Relaxed crystal structures

Tl4PbTe3 (I4/mcm), relaxed in r2SCANh:
{"group": "I4/mcm", "cell": {"a": 8.947, "c": 13.351}, "sites": [["Tl", "16l", 0.1461, 0.6461, 0.1592], ["Pb", "4c", 0, 0, 0], ["Te", "4a", 0, 0, 0.25], ["Te", "8h", 0.3332, 0.8332, 0]]}
